Relaxed crystal structures

Nd3ZnN (Pnma), relaxed in r2SCAN:
{"group": "Pnma", "cell": {"a": 7.093, "b": 9.891, "c": 6.874}, "sites": [["Nd", "4c", 0.0161, 0.25, 0.0911], ["Nd", "8d", 0.2227, 0.0445, 0.7204], ["Zn", "4c", 0.4678, 0.25, 0.9807], ["N", "4a", 0, 0, 0]]}

Nd3ZnN (Pm-3m), relaxed in r2SCAN:
{"group": "Pm-3m", "cell": {"a": 4.975}, "sites": [["Nd", "3c", 0, 0.5, 0.5], ["Zn", "1a", 0, 0, 0], ["N", "1b", 0.5, 0.5, 0.5]]}
